Relaxed surfaces of La2WO6 (I41/acd)

Miller indices refer to the conventional cell with roughly a = 5.8 Å, c = 32.0 Å. A slab's termination, or an adsorbate's site, needn't be the most stable one. Unless it was free, the lattice is the bulk crystal's, which may come from another functional.

A (116) slab (32 La, 96 O and 16 W atoms), relaxed in r2SCAN with the first 68 atoms held:
144
Lattice="8.1907 0 0 0 20.2807 0 0 0 28.9965" pbc="T T F"
O 7.191 5.813 12.035
O 5.095 15.954 12.035
O 3.047 5.784 12.074
O 1.048 15.924 12.074
O 0.362 9.34 12.186
O 5.781 9.349 12.175
O 3.734 19.481 12.186
O 6.505 19.489 12.175
O 5.112 1.852 12.455
O 7.174 11.992 12.455
La 1.024 6.785 12.805
La 5.119 6.785 12.805
La 3.072 16.925 12.805
La 7.167 16.925 12.805
W 1.024 0.108 12.869
W 5.119 0.108 12.869
La 3.072 3.572 12.933
La 7.167 3.572 12.933
W 3.072 10.249 12.869
W 7.167 10.249 12.869
La 1.024 13.712 12.933
La 5.119 13.712 12.933
O 3.079 8.505 13.283
O 1.017 18.646 13.283
O 2.409 1.008 13.563
O 7.829 1.017 13.552
O 1.686 11.148 13.563
O 4.457 11.157 13.552
O 1 4.544 13.703
O 5.143 4.573 13.664
O 3.096 14.684 13.703
O 7.143 14.713 13.664
O 7.16 7.703 14.337
O 5.126 17.843 14.337
O 5.126 0.173 14.66
O 7.16 10.313 14.66
O 3.096 3.332 15.294
O 7.143 3.303 15.332
O 5.143 13.443 15.332
O 1 13.473 15.294
O 1.686 6.868 15.433
O 4.457 6.859 15.445
O 2.409 17.008 15.433
O 7.829 17 15.445
O 3.079 9.511 15.713
O 1.017 19.652 15.713
La 1.024 4.304 16.064
La 5.119 4.304 16.064
W 3.072 7.768 16.127
W 7.167 7.768 16.127
La 3.072 14.444 16.064
La 7.167 14.444 16.064
W 1.024 17.908 16.127
W 5.119 17.908 16.127
La 3.072 1.091 16.191
La 7.167 1.091 16.191
La 1.024 11.231 16.191
La 5.119 11.231 16.191
O 7.174 6.024 16.541
O 5.112 16.165 16.541
O 0.362 8.676 16.81
O 5.781 8.668 16.821
O 3.734 18.816 16.81
O 6.505 18.808 16.821
O 1.048 2.092 16.923
O 3.047 12.232 16.923
O 5.095 2.063 16.961
O 7.191 12.203 16.961
O 5.134 3.341 8.056
O 7.152 13.481 8.056
O 7.176 8.235 8.949
O 3.069 8.275 8.895
O 1.026 18.416 8.895
O 5.11 18.376 8.949
O 2.392 1.57 9.034
O 0.998 4.189 8.988
O 1.703 11.71 9.034
O 3.097 14.329 8.988
O 7.801 1.552 9.065
O 4.485 11.692 9.065
La 5.133 9.209 9.548
La 7.153 19.349 9.548
W 1.003 2.498 9.631
La 1.016 9.264 9.55
W 3.092 12.638 9.631
La 3.079 19.405 9.55
W 5.126 2.72 9.673
La 3.025 6.034 9.718
La 7.227 6.014 9.726
W 7.16 12.861 9.673
La 1.071 16.175 9.718
La 5.059 16.155 9.726
O 5.098 0.901 9.765
O 7.188 11.041 9.765
O 3.721 3.559 10.433
O 5.103 6.903 10.38
O 1.047 6.996 10.426
O 0.374 13.699 10.433
O 7.183 17.044 10.38
O 3.049 17.137 10.426
O 6.531 3.55 10.451
O 5.755 13.69 10.451
O 1.031 0.029 11.088
O 3.064 10.169 11.088
O 1.028 2.701 11.43
O 3.067 12.841 11.43
O 3.067 5.175 17.567
O 1.028 15.316 17.567
O 3.064 7.847 17.908
O 1.031 17.988 17.908
O 5.755 4.326 18.545
O 6.531 14.466 18.545
O 3.049 0.879 18.571
O 7.183 0.973 18.616
O 0.374 4.317 18.563
O 1.047 11.02 18.571
O 5.103 11.113 18.616
O 3.721 14.458 18.563
O 7.188 6.975 19.231
O 5.098 17.115 19.231
La 1.071 1.842 19.278
La 5.059 1.862 19.27
W 7.16 5.156 19.324
La 3.025 11.982 19.278
La 7.227 12.002 19.27
W 5.126 15.296 19.324
W 3.092 5.378 19.365
La 1.016 8.752 19.446
La 5.133 8.808 19.448
W 1.003 15.519 19.365
La 3.079 18.892 19.446
La 7.153 18.948 19.448
O 4.485 6.324 19.931
O 7.801 16.464 19.931
O 3.097 3.687 20.008
O 1.703 6.306 19.962
O 7.176 9.781 20.048
O 0.998 13.827 20.008
O 2.392 16.446 19.962
O 5.11 19.921 20.048
O 3.069 9.741 20.102
O 1.026 19.881 20.102
O 7.152 4.535 20.94
O 5.134 14.676 20.94

A (112) slab (24 La, 72 O and 12 W atoms), relaxed in r2SCAN with the first 36 atoms held:
108
Lattice="8.1907 0 0 0 16.6473 0 0 0 26.824" pbc="T T F"
O 5.126 2.898 11.789
O 3.064 11.221 11.789
La 3.072 6.87 12.115
La 7.167 6.87 12.115
La 1.024 15.194 12.115
La 5.119 15.194 12.115
O 1.017 5.1 12.349
O 7.174 13.424 12.349
O 1.048 8.078 12.396
O 5.095 8.066 12.443
O 3.096 16.389 12.443
O 7.143 16.401 12.396
O 2.409 2.558 13.126
O 7.829 2.555 13.139
O 0.362 10.879 13.139
O 5.781 10.882 13.126
W 1.024 3.658 13.412
W 5.119 3.658 13.412
W 3.072 11.982 13.412
W 7.167 11.982 13.412
O 3.734 4.761 13.685
O 6.505 4.758 13.698
O 1.686 13.081 13.698
O 4.457 13.085 13.685
O 3.047 7.562 14.428
O 7.191 7.574 14.381
O 1 15.898 14.381
O 5.143 15.886 14.428
O 5.112 2.216 14.475
O 3.079 10.539 14.475
La 3.072 0.446 14.709
La 7.167 0.446 14.709
La 1.024 8.769 14.709
La 5.119 8.769 14.709
O 1.031 4.419 15.035
O 7.16 12.742 15.035
O 1.05 4.765 7.728
O 7.14 13.088 7.728
O 5.103 5.795 8.191
O 3.087 14.118 8.191
La 7.096 7.65 8.322
La 3.14 7.687 8.319
La 1.095 15.973 8.322
La 5.05 16.011 8.319
O 7.182 0.2 8.409
O 3.052 0.429 8.422
O 1.009 8.524 8.409
O 5.139 8.752 8.422
O 6.454 3.443 9.28
O 3.645 3.55 9.338
O 1.736 11.767 9.28
O 4.546 11.874 9.338
W 5.096 4.552 9.499
W 1.043 4.78 9.46
W 3.095 12.876 9.499
W 7.148 13.104 9.46
O 7.785 5.787 9.847
O 0.406 14.111 9.847
O 2.424 5.875 9.878
O 5.767 14.199 9.878
O 0.995 3.133 10.208
O 7.195 11.457 10.208
O 1.052 0.22 10.411
O 5.084 0.279 10.369
O 7.138 8.544 10.411
O 3.107 8.603 10.369
La 7.18 1.411 10.612
La 1.011 9.735 10.612
La 3.051 1.473 10.666
La 5.14 9.797 10.666
O 5.131 5.515 11.03
O 3.06 13.838 11.03
O 1.035 1.801 15.794
O 7.155 10.125 15.794
La 7.146 5.843 16.158
La 3.085 5.905 16.212
La 1.045 14.167 16.158
La 5.106 14.229 16.212
O 5.148 7.096 16.413
O 3.043 15.42 16.413
O 0.989 7.037 16.455
O 7.202 15.361 16.455
O 5.091 4.183 16.616
O 3.1 12.507 16.616
O 6.519 1.441 16.946
O 1.672 9.765 16.946
O 3.69 1.529 16.977
O 4.501 9.852 16.977
W 1 2.764 17.325
W 7.19 11.087 17.325
W 5.138 2.536 17.364
W 3.053 10.86 17.364
O 7.74 3.766 17.486
O 2.359 3.873 17.544
O 0.45 12.09 17.486
O 5.832 12.197 17.544
O 7.147 6.888 18.402
O 3.087 7.116 18.415
O 1.043 15.211 18.402
O 5.104 15.44 18.415
La 0.955 7.953 18.505
La 5.19 7.99 18.502
La 3.001 16.314 18.502
La 7.236 16.276 18.505
O 1.008 1.522 18.633
O 7.183 9.845 18.633
O 5.146 2.552 19.096
O 3.045 10.875 19.096

A (114) slab (24 La, 72 O and 12 W atoms), relaxed in r2SCAN with the first 46 atoms held:
108
Lattice="8.1907 0 0 4.0953 18.0955 0 0 0 28.2692" pbc="T T F"
O 5.781 14.118 11.916
O 8.552 14.125 11.904
La 5.119 9.69 11.957
La 9.215 9.69 11.957
O 7.174 11.468 12.117
O 9.207 4.774 12.5
O 2.409 2.124 12.701
O 7.829 2.117 12.714
La 3.072 6.552 12.661
La 7.167 6.552 12.661
O 3.064 13.494 13.146
W 1.024 3.134 13.222
W 5.119 3.134 13.222
O 5.095 7.647 13.243
O 9.239 7.668 13.2
O 5.095 16.716 13.2
O 9.239 16.694 13.243
O 3.064 10.868 13.298
O 6.505 4.144 13.742
O 3.734 4.15 13.73
La 7.167 17.811 13.783
La 11.262 17.811 13.783
O 5.112 1.493 13.943
O 7.174 12.895 14.326
O 5.781 10.244 14.527
O 8.552 10.238 14.54
La 5.119 14.673 14.486
La 9.215 14.673 14.486
O 1.031 3.52 14.971
O 7.191 6.742 15.026
W 3.072 11.255 15.048
W 7.167 11.255 15.048
O 7.143 15.789 15.026
O 1.031 0.894 15.124
O 3.047 6.72 15.069
O 11.286 15.767 15.069
La 5.119 7.836 15.609
La 9.215 7.836 15.609
O 4.457 12.271 15.556
O 9.877 12.265 15.568
O 3.079 9.614 15.769
O 5.112 2.92 16.152
La 3.072 4.699 16.312
La 7.167 4.699 16.312
O 3.734 0.263 16.365
O 6.505 0.27 16.353
O 9.232 5.304 7.961
O 5.085 6.239 8.626
O 3.669 3.752 9.244
O 6.49 3.759 9.203
La 7.113 8.131 9.184
La 3.128 8.151 9.178
O 9.205 8.943 9.446
O 5.131 9.126 9.535
W 5.086 4.756 9.637
O 7.16 13.164 9.645
O 1.01 0.377 9.71
O 5.121 0.418 9.674
W 9.232 5.021 9.664
La 7.175 1.504 10.15
O 1.004 3.26 10.087
La 3.051 1.443 10.158
O 7.806 5.972 10.244
O 2.455 5.992 10.259
O 11.259 14.577 10.477
La 5.052 16.452 10.893
La 9.268 16.473 10.882
O 4.452 11.998 11.002
O 9.875 11.98 10.987
O 5.124 5.416 11.328
O 3.086 8.602 11.394
O 7.152 8.57 11.422
W 3.063 13.013 11.399
W 7.166 13.118 11.374
O 7.179 17.442 11.378
O 11.24 17.552 11.413
O 5.123 2.742 11.474
O 5.134 5.818 16.847
O 7.163 11.646 16.795
W 5.12 1.27 16.895
W 1.033 1.376 16.87
O 9.2 5.787 16.875
O 7.162 8.973 16.941
O 5.141 14.932 16.856
O 9.202 15.041 16.891
O 2.411 2.408 17.283
O 7.834 2.39 17.268
La 7.113 16.01 17.387
La 11.329 16.032 17.376
O 5.122 17.907 17.792
O 4.48 8.416 18.025
O 9.831 8.397 18.01
La 5.111 12.884 18.12
La 9.235 12.945 18.111
O 3.091 11.128 18.182
O 5.126 1.224 18.624
W 3.054 9.368 18.605
W 7.2 9.632 18.633
O 7.165 13.97 18.595
O 11.276 14.012 18.559
O 7.155 5.262 18.734
O 3.081 5.445 18.823
O 8.617 10.636 19.025
La 9.158 6.237 19.091
La 5.173 6.257 19.085
O 5.796 10.629 19.067
O 7.201 8.149 19.643
O 3.054 9.084 20.308

A (102) slab (32 La, 96 O and 16 W atoms), relaxed in r2SCAN with the first 56 atoms held:
144
Lattice="5.7917 0 0 0 34.2873 0 0 0 26.4383" pbc="T T F"
O 5.329 4.217 11.323
O 3.369 12.793 11.313
O 3.359 21.361 11.323
O 5.318 29.936 11.313
O 0 7.116 11.824
O 2.896 24.26 11.824
W 4.344 2.818 11.856
O 2.896 7.093 11.889
W 4.344 11.39 11.856
O 2.862 15.676 11.856
O 5.757 15.676 11.856
W 4.344 19.962 11.856
O 0 24.236 11.889
W 4.344 28.534 11.856
O 0.034 32.82 11.856
O 2.93 32.82 11.856
O 5.318 1.416 12.399
O 3.359 9.991 12.39
O 3.369 18.56 12.399
O 5.329 27.135 12.39
La 1.448 5.449 12.8
La 1.448 14.02 12.8
La 1.448 22.592 12.8
La 1.448 31.164 12.8
O 3.359 3.559 13.158
O 5.318 12.127 13.167
O 5.329 20.702 13.158
O 3.369 29.271 13.167
O 2.423 1.103 13.271
O 0.463 9.672 13.281
O 0.473 18.247 13.271
O 2.433 26.815 13.281
La 4.344 7.782 13.638
La 4.344 16.354 13.638
La 4.344 24.926 13.638
La 4.344 33.497 13.638
O 0.463 3.239 14.048
O 2.423 11.814 14.039
O 2.433 20.383 14.048
O 0.473 28.958 14.039
O 0 6.138 14.55
O 2.896 23.281 14.55
W 1.448 1.84 14.582
O 2.896 6.114 14.614
W 1.448 10.412 14.582
O 0.034 14.698 14.582
O 2.93 14.698 14.582
W 1.448 18.984 14.582
O 0 23.258 14.614
W 1.448 27.556 14.582
O 2.862 31.842 14.582
O 5.757 31.842 14.582
O 0.473 0.438 15.125
O 2.433 9.013 15.115
O 2.423 17.582 15.125
O 0.463 26.157 15.115
O 2.493 3.188 7.92
O 0.447 11.757 7.931
O 0.403 20.332 7.92
O 2.449 28.9 7.931
O 0.151 4.805 8.447
O 2.793 13.362 8.443
O 2.745 21.949 8.447
O 0.102 30.505 8.443
La 4.285 1.152 8.482
La 4.44 9.729 8.484
La 4.402 18.296 8.482
La 4.248 26.872 8.484
O 5.787 8.223 9.142
O 5.741 16.76 9.136
O 2.9 25.367 9.142
O 2.947 33.904 9.136
W 1.366 3.753 9.161
O 3.101 8.137 9.193
W 1.577 12.321 9.168
O 3.057 16.741 9.207
W 1.53 20.896 9.161
O 5.586 25.281 9.193
W 1.319 29.464 9.168
O 5.63 33.884 9.207
O 0.455 2.267 9.698
O 2.482 10.826 9.702
O 2.441 19.41 9.698
O 0.414 27.97 9.702
La 4.409 6.451 10.052
La 4.34 15.024 10.063
La 4.278 23.594 10.052
La 4.347 32.167 10.063
O 2.285 4.734 10.368
O 0.656 13.311 10.368
O 0.611 21.878 10.368
O 2.24 30.454 10.368
O 3.309 2.161 10.54
O 5.378 19.305 10.54
O 5.398 10.742 10.554
O 3.29 27.886 10.554
La 1.428 0.146 10.854
La 1.518 8.712 10.855
La 1.468 17.29 10.854
La 1.378 25.856 10.855
La 4.414 4.518 15.583
La 4.324 13.085 15.585
La 4.274 21.662 15.583
La 4.363 30.228 15.585
O 2.502 2.488 15.884
O 0.413 11.069 15.898
O 0.394 19.632 15.884
O 2.482 28.213 15.898
O 5.181 8.496 16.071
O 5.136 17.063 16.071
O 3.507 25.64 16.071
O 3.552 34.207 16.071
La 1.514 6.78 16.386
La 1.452 15.351 16.375
La 1.382 23.924 16.386
La 1.444 32.494 16.375
O 5.378 2.404 16.736
O 3.351 10.964 16.74
O 3.31 19.548 16.736
O 5.337 28.108 16.74
O 0.205 5.093 17.245
O 2.734 13.633 17.231
O 2.691 22.237 17.245
O 0.161 30.777 17.231
W 4.473 0.91 17.27
O 2.891 5.007 17.296
W 4.262 9.478 17.278
O 0.051 13.614 17.302
W 4.215 18.053 17.27
O 0.005 22.151 17.296
W 4.425 26.621 17.278
O 2.845 30.758 17.302
La 1.544 3.502 17.955
O 3.047 8.425 17.992
La 1.389 12.078 17.956
O 2.998 17.012 17.995
La 1.352 20.645 17.955
O 5.641 25.569 17.992
La 1.507 29.222 17.956
O 5.689 34.156 17.995
O 3.343 1.474 18.507
O 5.389 10.042 18.518
O 5.345 18.617 18.507
O 3.299 27.186 18.518
